Relaxed structures from a DFT study of interstitial Al at the Si core of the basal 90° Shockley partial in SiC (P63mc)

They can include metastable forms and reference structures, such as a clean host or a free molecule. Learned potentials proposed many of the starting structures, and made any amorphous part.

The defect in the perfect supercell (AlC448Si448, charge -1), relaxed in r2SCAN:
897
Lattice="18.6574 -20.1532 -1.5388 18.6574 20.1532 1.5388 0 0 12.3107" pbc="T T T"
Si 17.756 -17.608 0.015
C 17.758 -15.721 0.005
Si 15.982 -15.104 0.002
Si 21.32 -15.093 0.004
C 15.988 -13.217 0.001
C 21.324 -13.209 0.003
Si 14.211 -12.592 0.001
Si 19.544 -12.584 0.001
Si 24.879 -12.587 0.002
C 14.214 -10.698 0.001
C 19.546 -10.692 0.001
C 24.879 -10.694 0.002
Si 10.661 -10.079 0.001
Si 15.991 -10.072 0.001
Si 21.324 -10.069 0.001
Si 26.655 -10.074 0.001
C 10.662 -8.191 0.001
C 15.991 -8.185 0.001
C 21.323 -8.182 0.001
C 26.654 -8.186 0
Si 7.112 -7.571 0
Si 12.438 -7.558 0
Si 17.768 -7.554 0
Si 23.1 -7.554 0
Si 28.43 -7.558 0
C 7.116 -5.678 -0.001
C 12.439 -5.664 0
C 17.768 -5.661 0
C 23.099 -5.66 0
C 28.429 -5.663 0
Si 5.342 -5.069 0
Si 10.663 -5.042 0
Si 15.992 -5.038 0
Si 21.322 -5.037 0
Si 26.652 -5.039 0
Si 31.981 -5.042 0
C 5.35 -3.178 0.002
C 10.664 -3.153 0
C 15.993 -3.151 0
C 26.652 -3.15 0.001
C 31.98 -3.151 0.001
C 21.323 -3.15 0
Si 3.556 -2.638 0.016
Si 8.887 -2.523 -0.001
Si 14.216 -2.52 0
Si 19.546 -2.519 0
Si 24.876 -2.519 0
Si 30.202 -2.52 0.001
Si 1.797 -1.133 -0.029
C 8.887 -0.628 -0.001
C 14.218 -0.627 0
C 19.547 -0.626 0.001
C 24.876 -0.626 0.001
C 30.202 -0.626 0.002
C 35.464 -0.639 0.011
Si 10.664 -0.001 -0.001
Si 15.993 -0.002 0
Si 21.323 -0.003 0.001
Si 26.652 -0.002 0.001
Si 31.974 0.002 0.002
C 3.563 -0.634 0.071
C 18.657 -18.244 1.543
C 15.097 -15.733 1.541
C 20.429 -15.716 1.544
Si 18.65 -15.099 1.544
C 13.324 -13.225 1.54
C 18.655 -13.215 1.541
C 23.99 -13.218 1.54
Si 16.877 -12.587 1.54
Si 22.213 -12.584 1.541
C 11.55 -10.702 1.54
C 16.88 -10.695 1.54
C 22.213 -10.692 1.54
Si 13.326 -10.076 1.54
Si 18.657 -10.07 1.54
Si 23.99 -10.071 1.54
C 7.999 -8.197 1.54
C 13.327 -8.188 1.54
C 18.657 -8.184 1.54
C 23.989 -8.184 1.539
C 29.318 -8.19 1.539
Si 9.775 -7.562 1.54
Si 15.103 -7.556 1.539
Si 20.434 -7.553 1.539
Si 25.765 -7.556 1.539
C 9.775 -5.667 1.539
C 15.103 -5.662 1.539
C 20.433 -5.66 1.538
C 25.764 -5.662 1.539
C 31.093 -5.665 1.539
Si 7.999 -5.046 1.539
Si 13.327 -5.04 1.538
Si 18.657 -5.038 1.538
Si 23.987 -5.038 1.539
Si 29.316 -5.041 1.539
C 8.001 -3.156 1.539
C 13.329 -3.152 1.539
C 18.658 -3.15 1.539
C 23.988 -3.15 1.539
C 29.316 -3.152 1.54
Si 6.227 -2.527 1.54
Si 11.553 -2.521 1.538
Si 16.882 -2.519 1.539
Si 22.211 -2.519 1.539
Si 27.54 -2.519 1.54
Si 32.861 -2.522 1.545
C 0.902 -0.597 1.522
C 6.221 -0.626 1.535
C 11.554 -0.626 1.538
C 16.883 -0.626 1.539
C 22.212 -0.626 1.54
C 27.541 -0.625 1.54
C 32.855 -0.624 1.548
Si 8.006 -0.001 1.537
Si 13.33 -0.003 1.538
Si 18.659 -0.003 1.539
Si 23.989 -0.003 1.54
Si 29.317 -0.001 1.541
C 7.999 1.889 1.538
C 13.329 1.886 1.538
C 18.658 1.885 1.539
C 23.987 1.885 1.539
C 29.315 1.887 1.54
C 34.641 1.896 1.543
Si 4.469 2.545 1.543
Si 9.778 2.516 1.538
Si 15.105 2.514 1.539
Si 20.435 2.513 1.539
Si 25.765 2.514 1.539
Si 31.093 2.517 1.541
C 4.443 4.433 1.538
C 9.773 4.413 1.538
C 15.102 4.409 1.538
C 20.433 4.407 1.538
C 25.764 4.409 1.539
C 31.092 4.413 1.539
Si 7.998 5.042 1.539
Si 13.326 5.034 1.538
Si 18.656 5.03 1.538
Si 23.987 5.031 1.539
Si 29.316 5.036 1.539
C 7.997 6.931 1.54
C 13.326 6.922 1.539
C 18.657 6.918 1.539
C 23.988 6.919 1.539
C 29.317 6.924 1.54
Si 16.879 7.549 1.539
Si 22.211 7.547 1.539
Si 11.55 7.555 1.539
Si 27.541 7.553 1.54
C 11.55 9.45 1.54
C 16.879 9.442 1.54
C 22.213 9.439 1.54
C 27.543 9.446 1.54
Si 13.326 10.072 1.539
Si 18.657 10.062 1.54
Si 23.991 10.061 1.54
C 18.655 11.949 1.54
C 23.993 11.946 1.539
C 13.325 11.96 1.539
Si 15.102 12.586 1.539
Si 20.434 12.573 1.539
C 15.101 14.483 1.539
C 20.433 14.468 1.539
Si 18.636 15.06 1.542
C 18.593 16.93 1.543
Si 16.85 17.605 1.543
Si 18.638 -20.116 1.56
Si 20.424 -17.596 1.558
Si 34.619 0.006 1.558
C 2.672 1.944 1.552
Si 2.796 0.122 1.684
Si 17.766 -17.628 3.087
C 17.762 -15.732 3.08
Si 15.986 -15.109 3.08
Si 21.322 -15.101 3.082
C 15.99 -13.221 3.079
C 21.324 -13.215 3.079
Si 14.212 -12.593 3.079
Si 19.546 -12.586 3.079
Si 24.879 -12.59 3.079
C 14.215 -10.699 3.079
C 19.547 -10.693 3.079
C 24.878 -10.696 3.079
Si 10.662 -10.079 3.079
Si 15.991 -10.073 3.079
Si 21.324 -10.069 3.079
Si 26.655 -10.075 3.079
C 10.662 -8.191 3.078
C 15.992 -8.185 3.078
C 21.322 -8.182 3.078
C 26.653 -8.187 3.078
Si 7.11 -7.566 3.079
Si 12.439 -7.559 3.078
Si 17.768 -7.554 3.078
Si 23.1 -7.554 3.078
Si 28.43 -7.558 3.078
C 7.111 -5.671 3.078
C 12.439 -5.664 3.077
C 17.768 -5.661 3.077
C 23.099 -5.66 3.077
C 28.428 -5.664 3.078
Si 5.335 -5.051 3.078
Si 10.663 -5.041 3.078
Si 15.992 -5.038 3.077
Si 21.322 -5.037 3.077
Si 26.652 -5.039 3.078
Si 31.98 -5.043 3.079
C 5.345 -3.157 3.083
C 10.665 -3.153 3.078
C 15.993 -3.151 3.077
C 26.652 -3.151 3.078
C 31.978 -3.153 3.082
C 21.323 -3.15 3.078
Si 3.567 -2.551 3.1
Si 8.89 -2.522 3.078
Si 14.217 -2.52 3.077
Si 19.546 -2.519 3.078
Si 24.876 -2.519 3.078
Si 30.202 -2.52 3.081
C 3.584 -0.641 3.132
C 8.89 -0.627 3.076
C 14.219 -0.626 3.077
C 19.547 -0.626 3.078
C 24.876 -0.626 3.079
C 30.201 -0.626 3.082
C 35.543 -0.628 3.071
Si 5.359 0.006 3.09
Si 10.666 -0.001 3.077
Si 15.994 -0.002 3.078
Si 21.323 -0.003 3.078
Si 26.652 -0.002 3.079
Si 31.972 0.002 3.085
C 5.339 1.894 3.081
C 10.665 1.887 3.077
C 15.994 1.885 3.077
C 21.323 1.884 3.078
C 26.651 1.885 3.079
C 31.978 1.889 3.081
Si 7.115 2.524 3.08
Si 12.44 2.517 3.077
Si 17.769 2.515 3.078
Si 23.099 2.515 3.078
Si 28.427 2.518 3.079
Si 33.749 2.527 3.083
C 7.108 4.418 3.077
C 12.438 4.412 3.077
C 17.768 4.408 3.077
C 23.099 4.408 3.078
C 28.428 4.412 3.078
Si 5.333 5.048 3.08
Si 10.662 5.036 3.077
Si 15.991 5.031 3.077
Si 21.322 5.03 3.078
Si 26.651 5.033 3.078
Si 31.978 5.039 3.079
C 10.662 6.925 3.078
C 15.991 6.919 3.078
C 21.322 6.917 3.078
C 26.653 6.921 3.078
Si 19.546 7.547 3.078
Si 24.877 7.549 3.079
Si 8.886 7.56 3.078
Si 14.214 7.552 3.078
Si 30.205 7.557 3.079
C 14.214 9.446 3.078
C 19.546 9.44 3.079
C 24.879 9.442 3.08
C 8.886 9.454 3.079
Si 10.662 10.075 3.079
Si 15.991 10.065 3.079
Si 21.325 10.061 3.079
Si 26.655 10.069 3.079
C 21.325 11.947 3.08
C 15.988 11.952 3.079
Si 12.438 12.592 3.078
Si 17.765 12.572 3.083
Si 23.107 12.571 3.079
C 17.759 14.462 3.088
C 23.111 14.461 3.078
Si 15.985 15.101 3.081
Si 21.331 15.054 3.096
C 21.354 16.921 3.135
C 15.977 16.994 3.087
Si 19.559 17.53 3.063
Si 18.655 -20.149 4.62
C 18.66 -18.262 4.619
Si 20.434 -17.624 4.622
C 15.098 -15.736 4.617
C 20.431 -15.73 4.616
Si 18.654 -15.107 4.617
C 13.324 -13.226 4.617
C 18.657 -13.219 4.617
C 23.989 -13.221 4.616
Si 16.879 -12.589 4.617
Si 22.214 -12.583 4.616
C 11.55 -10.702 4.618
C 16.881 -10.696 4.618
C 22.214 -10.691 4.617
Si 13.326 -10.076 4.617
Si 18.657 -10.07 4.617
Si 23.99 -10.07 4.617
C 7.998 -8.195 4.618
C 13.327 -8.189 4.617
C 18.657 -8.184 4.617
C 23.988 -8.184 4.617
C 29.318 -8.19 4.617
Si 9.775 -7.562 4.617
Si 15.104 -7.556 4.617
Si 20.434 -7.553 4.617
Si 25.765 -7.556 4.617
C 9.775 -5.667 4.617
C 15.104 -5.662 4.616
C 20.433 -5.66 4.616
C 25.764 -5.662 4.616
C 31.092 -5.666 4.617
Si 7.999 -5.045 4.617
Si 13.328 -5.04 4.616
Si 18.657 -5.038 4.616
Si 23.987 -5.038 4.616
Si 29.316 -5.041 4.617
C 8.005 -3.155 4.618
C 13.33 -3.152 4.616
C 18.658 -3.15 4.617
C 23.987 -3.15 4.617
C 29.315 -3.152 4.618
Si 6.232 -2.523 4.62
Si 11.555 -2.521 4.616
Si 16.881 -2.519 4.617
Si 22.211 -2.519 4.617
Si 27.54 -2.519 4.618
Si 32.871 -2.521 4.618
C 0.896 -0.625 4.605
C 6.24 -0.627 4.619
C 11.557 -0.626 4.614
C 16.882 -0.626 4.617
C 22.212 -0.626 4.617
C 27.54 -0.626 4.619
C 32.876 -0.624 4.617
Si 2.674 0.006 4.638
Si 8.014 -0.001 4.618
Si 13.332 -0.002 4.615
Si 18.659 -0.003 4.617
Si 23.988 -0.003 4.617
Si 29.316 -0.001 4.62
Si 34.654 0.002 4.621
C 2.667 1.895 4.618
C 8.004 1.888 4.617
C 13.33 1.886 4.616
C 18.658 1.885 4.617
C 23.987 1.885 4.617
C 29.315 1.887 4.619
C 34.647 1.892 4.618
Si 4.45 2.522 4.62
Si 9.78 2.517 4.617
Si 15.106 2.514 4.616
Si 20.435 2.513 4.617
Si 25.764 2.514 4.617
Si 31.092 2.517 4.619
C 4.44 4.419 4.616
C 9.773 4.413 4.616
C 15.103 4.409 4.616
C 20.433 4.407 4.616
C 25.763 4.409 4.617
C 31.091 4.413 4.617
Si 7.997 5.04 4.617
Si 13.327 5.034 4.616
Si 18.656 5.03 4.616
Si 23.987 5.031 4.617
Si 29.315 5.036 4.617
C 7.998 6.929 4.617
C 13.327 6.923 4.617
C 18.657 6.918 4.617
C 23.988 6.919 4.617
C 29.317 6.924 4.617
Si 16.879 7.548 4.617
Si 22.211 7.547 4.617
Si 11.55 7.555 4.617
Si 27.541 7.553 4.617
C 11.55 9.45 4.617
C 16.879 9.441 4.618
C 22.213 9.44 4.618
C 27.543 9.447 4.618
Si 13.326 10.072 4.617
Si 18.656 10.06 4.619
Si 23.99 10.064 4.619
C 18.655 11.944 4.62
C 13.325 11.96 4.617
C 23.992 11.951 4.62
Si 15.101 12.587 4.618
Si 20.431 12.57 4.622
C 15.098 14.482 4.619
C 20.426 14.457 4.627
Si 18.652 15.088 4.623
C 18.653 16.983 4.621
Si 16.879 17.624 4.616
Si 21.322 -15.095 6.15
C 3.563 -0.629 6.139
Si 17.768 -17.627 6.153
C 17.762 -15.731 6.153
Si 15.986 -15.109 6.154
C 15.99 -13.221 6.156
C 21.325 -13.21 6.153
Si 14.212 -12.593 6.156
Si 19.546 -12.584 6.155
Si 24.879 -12.588 6.153
C 14.215 -10.699 6.156
C 19.547 -10.692 6.156
C 24.879 -10.695 6.155
Si 10.662 -10.079 6.156
Si 15.991 -10.072 6.156
Si 21.324 -10.069 6.156
Si 26.655 -10.074 6.156
C 10.663 -8.191 6.156
C 15.992 -8.185 6.155
C 21.323 -8.182 6.155
C 26.653 -8.187 6.156
Si 7.109 -7.564 6.156
Si 12.439 -7.559 6.155
Si 17.768 -7.554 6.155
Si 23.1 -7.554 6.156
Si 28.43 -7.558 6.156
C 7.109 -5.669 6.155
C 12.44 -5.665 6.155
C 17.768 -5.661 6.155
C 23.099 -5.66 6.155
C 28.428 -5.664 6.155
Si 5.332 -5.046 6.156
Si 10.665 -5.042 6.155
Si 15.992 -5.038 6.155
Si 21.322 -5.037 6.155
Si 26.652 -5.039 6.155
Si 31.981 -5.042 6.155
C 5.335 -3.154 6.155
C 10.669 -3.154 6.155
C 15.993 -3.151 6.155
C 26.651 -3.151 6.156
C 31.982 -3.152 6.155
C 21.323 -3.15 6.155
Si 3.555 -2.526 6.155
Si 8.895 -2.522 6.155
Si 14.217 -2.52 6.155
Si 19.546 -2.519 6.155
Si 24.875 -2.519 6.156
Si 30.204 -2.52 6.156
C 8.903 -0.628 6.152
C 14.218 -0.626 6.155
C 19.547 -0.626 6.156
C 24.875 -0.626 6.156
C 30.207 -0.626 6.157
C 35.541 -0.628 6.157
Si 5.342 0.001 6.153
Si 10.672 -0.001 6.154
Si 15.993 -0.002 6.156
Si 21.323 -0.003 6.156
Si 26.651 -0.001 6.157
Si 31.982 0.001 6.157
C 5.336 1.889 6.155
C 10.668 1.887 6.155
C 15.994 1.885 6.155
C 21.323 1.884 6.156
C 26.651 1.886 6.156
C 31.981 1.888 6.157
Si 7.112 2.521 6.155
Si 12.442 2.518 6.155
Si 17.769 2.515 6.155
Si 23.098 2.515 6.156
Si 28.426 2.518 6.156
Si 33.754 2.523 6.157
C 7.107 4.416 6.154
C 12.439 4.412 6.155
C 17.768 4.408 6.155
C 23.098 4.408 6.155
C 28.427 4.412 6.156
Si 5.331 5.043 6.156
Si 10.662 5.036 6.155
Si 15.991 5.032 6.155
Si 21.322 5.03 6.155
Si 26.651 5.033 6.155
Si 31.979 5.038 6.156
C 10.662 6.925 6.155
C 15.991 6.919 6.156
C 21.322 6.917 6.156
C 26.653 6.921 6.156
Si 19.546 7.547 6.156
Si 8.886 7.559 6.155
Si 14.215 7.553 6.156
Si 24.877 7.55 6.156
Si 30.206 7.557 6.156
C 14.215 9.447 6.156
C 19.547 9.44 6.157
C 24.879 9.443 6.157
C 8.886 9.453 6.156
Si 10.662 10.075 6.156
Si 15.992 10.067 6.156
Si 21.325 10.062 6.157
Si 26.655 10.07 6.157
C 21.325 11.948 6.158
C 15.99 11.955 6.157
Si 12.437 12.592 6.156
Si 17.767 12.58 6.158
Si 23.101 12.583 6.156
C 17.763 14.476 6.159
C 23.099 14.481 6.155
Si 15.988 15.106 6.157
Si 21.319 15.096 6.157
C 15.99 16.998 6.156
C 21.321 16.99 6.163
Si 19.548 17.624 6.153
Si 18.643 -20.124 7.683
C 18.662 -18.245 7.696
Si 20.432 -17.579 7.685
C 15.098 -15.734 7.693
C 20.423 -15.698 7.681
Si 18.649 -15.093 7.688
C 13.324 -13.225 7.695
C 18.652 -13.209 7.693
C 23.991 -13.213 7.691
Si 16.876 -12.585 7.694
Si 22.213 -12.584 7.694
C 11.55 -10.702 7.695
C 16.879 -10.693 7.695
C 22.213 -10.691 7.695
Si 13.326 -10.076 7.695
Si 18.657 -10.07 7.695
Si 23.99 -10.071 7.694
C 7.999 -8.196 7.693
C 13.327 -8.188 7.694
C 18.657 -8.183 7.694
C 23.988 -8.184 7.694
C 29.318 -8.19 7.695
Si 9.775 -7.562 7.694
Si 15.104 -7.556 7.694
Si 20.434 -7.553 7.694
Si 25.765 -7.556 7.694
C 9.776 -5.667 7.693
C 15.104 -5.662 7.694
C 20.433 -5.66 7.694
C 25.764 -5.662 7.694
C 31.092 -5.666 7.694
Si 8 -5.045 7.693
Si 13.328 -5.04 7.694
Si 18.657 -5.038 7.694
Si 23.987 -5.038 7.694
Si 29.316 -5.041 7.694
C 8.007 -3.157 7.691
C 13.33 -3.152 7.694
C 18.658 -3.15 7.694
C 23.987 -3.15 7.695
C 29.316 -3.152 7.694
Si 6.234 -2.523 7.691
Si 11.554 -2.521 7.694
Si 16.881 -2.52 7.694
Si 22.211 -2.519 7.694
Si 27.54 -2.519 7.694
Si 32.87 -2.521 7.694
C 0.9 -0.627 7.707
C 6.256 -0.627 7.677
C 11.556 -0.626 7.695
C 16.882 -0.626 7.695
C 22.212 -0.626 7.695
C 27.541 -0.625 7.694
C 32.874 -0.624 7.696
Si 2.69 -0.007 7.67
Si 8.018 0 7.686
Si 13.331 -0.002 7.695
Si 18.659 -0.003 7.695
Si 23.988 -0.003 7.695
Si 29.317 -0.001 7.694
Si 34.651 0.001 7.693
C 2.668 1.893 7.697
C 8.004 1.889 7.692
C 13.33 1.886 7.694
C 18.658 1.885 7.694
C 23.987 1.885 7.695
C 29.315 1.887 7.695
C 34.648 1.891 7.696
Si 4.448 2.522 7.694
Si 9.779 2.518 7.693
Si 15.106 2.514 7.694
Si 20.435 2.513 7.694
Si 25.764 2.514 7.695
Si 31.092 2.517 7.694
C 4.44 4.421 7.694
C 9.774 4.413 7.693
C 15.103 4.409 7.694
C 20.433 4.407 7.694
C 25.763 4.409 7.694
C 31.091 4.413 7.694
Si 7.998 5.04 7.692
Si 13.326 5.034 7.694
Si 18.656 5.03 7.694
Si 23.987 5.031 7.694
Si 29.315 5.036 7.694
C 7.997 6.929 7.693
C 13.326 6.923 7.694
C 18.657 6.918 7.694
C 23.988 6.919 7.695
C 29.317 6.924 7.695
Si 16.88 7.549 7.694
Si 22.212 7.547 7.695
Si 11.55 7.555 7.694
Si 27.541 7.553 7.695
C 11.55 9.45 7.695
C 16.88 9.443 7.695
C 22.214 9.44 7.695
C 27.544 9.447 7.695
Si 13.326 10.072 7.695
Si 18.658 10.063 7.695
Si 23.99 10.067 7.695
C 13.325 11.96 7.695
C 18.657 11.95 7.694
C 23.99 11.956 7.694
Si 15.101 12.588 7.694
Si 20.433 12.58 7.694
C 15.099 14.484 7.694
C 20.431 14.473 7.693
Si 18.656 15.104 7.693
C 18.658 16.998 7.693
Si 16.88 17.629 7.694
C 3.633 -0.682 9.111
Si 17.756 -17.607 9.218
C 17.761 -15.719 9.228
Si 15.983 -15.104 9.232
Si 21.322 -15.098 9.231
C 15.988 -13.217 9.234
C 21.323 -13.211 9.234
Si 14.211 -12.591 9.234
Si 19.544 -12.583 9.233
Si 24.878 -12.587 9.232
C 14.214 -10.698 9.234
C 19.546 -10.691 9.234
C 24.878 -10.694 9.233
Si 10.662 -10.079 9.234
Si 15.99 -10.071 9.234
Si 21.323 -10.069 9.234
Si 26.655 -10.074 9.233
C 10.663 -8.191 9.233
C 15.991 -8.184 9.233
C 21.323 -8.182 9.233
C 26.654 -8.186 9.233
Si 7.111 -7.567 9.233
Si 12.438 -7.559 9.233
Si 17.768 -7.554 9.233
Si 23.1 -7.554 9.233
Si 28.43 -7.558 9.233
C 7.114 -5.674 9.231
C 12.44 -5.664 9.232
C 17.768 -5.661 9.233
C 23.099 -5.66 9.233
C 28.429 -5.664 9.233
Si 5.338 -5.053 9.231
Si 10.663 -5.042 9.232
Si 15.992 -5.038 9.233
Si 21.322 -5.037 9.233
Si 26.652 -5.039 9.233
Si 31.98 -5.042 9.232
C 5.35 -3.168 9.227
C 10.665 -3.153 9.233
C 15.993 -3.151 9.233
C 26.652 -3.151 9.233
C 31.978 -3.153 9.231
C 21.323 -3.15 9.233
Si 3.576 -2.544 9.202
Si 8.889 -2.522 9.232
Si 14.217 -2.52 9.233
Si 19.546 -2.519 9.233
Si 24.876 -2.52 9.233
Si 30.202 -2.52 9.232
C 8.889 -0.627 9.234
C 14.218 -0.626 9.234
C 19.547 -0.626 9.234
C 24.876 -0.626 9.234
C 30.202 -0.627 9.232
C 35.541 -0.627 9.238
Si 5.357 -0.007 9.203
Si 10.665 -0.001 9.234
Si 15.993 -0.002 9.234
Si 21.323 -0.003 9.234
Si 26.652 -0.002 9.234
Si 31.974 0.002 9.23
C 5.335 1.891 9.231
C 10.665 1.887 9.233
C 15.994 1.885 9.233
C 21.323 1.884 9.233
C 26.651 1.885 9.234
C 31.979 1.888 9.232
Si 7.111 2.522 9.23
Si 12.44 2.517 9.233
Si 17.769 2.515 9.233
Si 23.098 2.515 9.233
Si 28.427 2.518 9.233
Si 33.75 2.527 9.231
C 7.109 4.418 9.231
C 12.438 4.412 9.232
C 17.768 4.408 9.233
C 23.098 4.408 9.233
C 28.428 4.412 9.233
Si 10.662 5.036 9.232
Si 15.991 5.032 9.233
Si 21.322 5.03 9.233
Si 26.651 5.033 9.233
Si 31.979 5.039 9.232
Si 5.336 5.054 9.228
C 10.661 6.925 9.233
C 15.991 6.919 9.233
C 21.322 6.917 9.233
C 26.653 6.921 9.233
Si 19.546 7.547 9.233
Si 8.886 7.56 9.232
Si 14.214 7.553 9.233
Si 24.877 7.55 9.233
Si 30.205 7.557 9.234
C 14.215 9.447 9.234
C 19.547 9.44 9.233
C 24.879 9.444 9.233
C 8.885 9.454 9.233
Si 10.662 10.075 9.234
Si 15.992 10.067 9.233
Si 21.325 10.062 9.233
Si 26.655 10.07 9.233
C 21.325 11.949 9.232
C 15.99 11.955 9.233
Si 12.437 12.592 9.233
Si 17.767 12.58 9.231
Si 23.101 12.583 9.233
C 17.762 14.475 9.227
C 23.1 14.479 9.232
Si 15.987 15.106 9.231
Si 21.32 15.096 9.229
C 15.988 16.997 9.232
C 21.32 16.983 9.221
Si 19.55 17.623 9.233
Al 2.799 0.165 10.583
C 18.642 -18.208 10.773
Si 20.432 -17.588 10.766
C 15.099 -15.732 10.772
C 20.424 -15.705 10.781
Si 18.648 -15.095 10.774
C 13.324 -13.225 10.773
C 18.652 -13.211 10.773
C 23.991 -13.211 10.774
Si 16.876 -12.585 10.773
Si 22.213 -12.582 10.772
C 11.55 -10.702 10.773
C 16.879 -10.693 10.773
C 22.212 -10.691 10.773
Si 13.326 -10.075 10.773
Si 18.657 -10.07 10.773
Si 23.99 -10.071 10.773
C 7.999 -8.198 10.771
C 13.327 -8.188 10.772
C 18.657 -8.183 10.772
C 23.988 -8.184 10.772
C 29.318 -8.19 10.772
Si 9.775 -7.562 10.772
Si 15.103 -7.556 10.772
Si 20.434 -7.553 10.772
Si 25.766 -7.556 10.772
C 9.776 -5.667 10.771
C 15.103 -5.662 10.772
C 20.433 -5.66 10.772
C 25.764 -5.662 10.772
C 31.093 -5.665 10.772
Si 8 -5.047 10.77
Si 13.327 -5.04 10.771
Si 18.657 -5.038 10.772
Si 23.987 -5.038 10.772
Si 29.317 -5.041 10.772
C 8 -3.156 10.771
C 13.329 -3.152 10.772
C 18.658 -3.15 10.772
C 23.988 -3.15 10.772
C 29.316 -3.152 10.772
Si 6.223 -2.53 10.769
Si 11.553 -2.521 10.772
Si 16.881 -2.52 10.772
Si 22.211 -2.519 10.772
Si 27.54 -2.52 10.772
Si 32.862 -2.521 10.769
C 0.825 -0.63 10.81
C 6.214 -0.629 10.772
C 11.554 -0.626 10.772
C 16.883 -0.626 10.773
C 22.212 -0.626 10.773
C 27.541 -0.625 10.773
C 32.859 -0.624 10.769
Si 8.001 -0.001 10.772
Si 13.33 -0.003 10.772
Si 18.659 -0.003 10.772
Si 23.989 -0.003 10.773
Si 29.317 -0.001 10.772
Si 34.625 0.006 10.759
C 7.998 1.888 10.771
C 13.329 1.886 10.772
C 18.658 1.885 10.772
C 23.987 1.885 10.772
C 29.315 1.887 10.773
C 34.642 1.896 10.771
C 2.67 2.048 10.766
Si 9.777 2.516 10.771
Si 15.105 2.514 10.772
Si 20.435 2.513 10.772
Si 25.765 2.514 10.772
Si 31.093 2.517 10.772
Si 4.457 2.566 10.765
C 9.773 4.413 10.771
C 15.103 4.409 10.771
C 20.433 4.407 10.771
C 25.763 4.409 10.772
C 31.092 4.413 10.772
C 4.455 4.452 10.77
Si 7.998 5.041 10.77
Si 13.326 5.034 10.771
Si 18.656 5.031 10.771
Si 23.987 5.031 10.772
Si 29.316 5.036 10.772
C 7.997 6.93 10.771
C 13.326 6.922 10.772
C 18.657 6.918 10.772
C 23.988 6.919 10.772
C 29.318 6.924 10.772
Si 16.879 7.549 10.772
Si 22.211 7.547 10.772
Si 11.55 7.555 10.772
Si 27.541 7.553 10.772
C 11.55 9.45 10.773
C 16.879 9.442 10.772
C 22.213 9.44 10.772
C 27.543 9.446 10.772
Si 13.326 10.072 10.772
Si 18.656 10.061 10.771
Si 23.99 10.065 10.771
C 18.655 11.946 10.769
C 13.325 11.96 10.772
C 23.992 11.952 10.77
Si 15.101 12.587 10.771
Si 20.432 12.572 10.768
C 15.099 14.483 10.77
C 20.427 14.462 10.763
Si 18.651 15.084 10.763
C 18.646 16.976 10.758
Si 16.875 17.625 10.77
Si 5.35 0.029 12.31
Si 37.116 0.126 12.301
C 5.332 1.908 12.308
C 10.664 1.887 12.31
C 15.993 1.885 12.311
C 21.323 1.884 12.311
C 26.652 1.885 12.311
C 31.979 1.888 12.312
Si 7.114 2.529 12.309
Si 12.439 2.517 12.31
Si 17.769 2.515 12.311
Si 23.099 2.515 12.311
Si 28.427 2.517 12.312
Si 33.749 2.528 12.312
C 7.109 4.422 12.31
C 12.438 4.411 12.31
C 17.768 4.408 12.31
C 23.099 4.408 12.31
C 28.428 4.412 12.311
Si 10.661 5.036 12.31
Si 15.991 5.031 12.31
Si 21.322 5.03 12.31
Si 26.652 5.033 12.311
Si 31.978 5.039 12.311
Si 5.337 5.059 12.31
C 10.661 6.925 12.311
C 15.991 6.919 12.311
C 21.322 6.917 12.311
C 26.653 6.921 12.311
Si 19.546 7.547 12.311
Si 24.877 7.549 12.311
Si 8.886 7.56 12.311
Si 14.214 7.552 12.311
Si 30.205 7.557 12.311
C 14.214 9.446 12.311
C 19.546 9.44 12.311
C 24.879 9.442 12.311
C 8.885 9.454 12.311
Si 10.662 10.075 12.311
Si 15.991 10.065 12.311
Si 21.325 10.061 12.311
Si 26.655 10.068 12.311
C 21.325 11.948 12.31
C 15.988 11.953 12.31
Si 12.438 12.592 12.311
Si 17.766 12.573 12.307
Si 23.106 12.573 12.311
C 17.761 14.464 12.302
C 23.11 14.464 12.31
Si 15.986 15.102 12.308
Si 21.331 15.066 12.295
C 21.351 16.942 12.261
C 15.979 16.996 12.305
Si 19.532 17.519 12.316
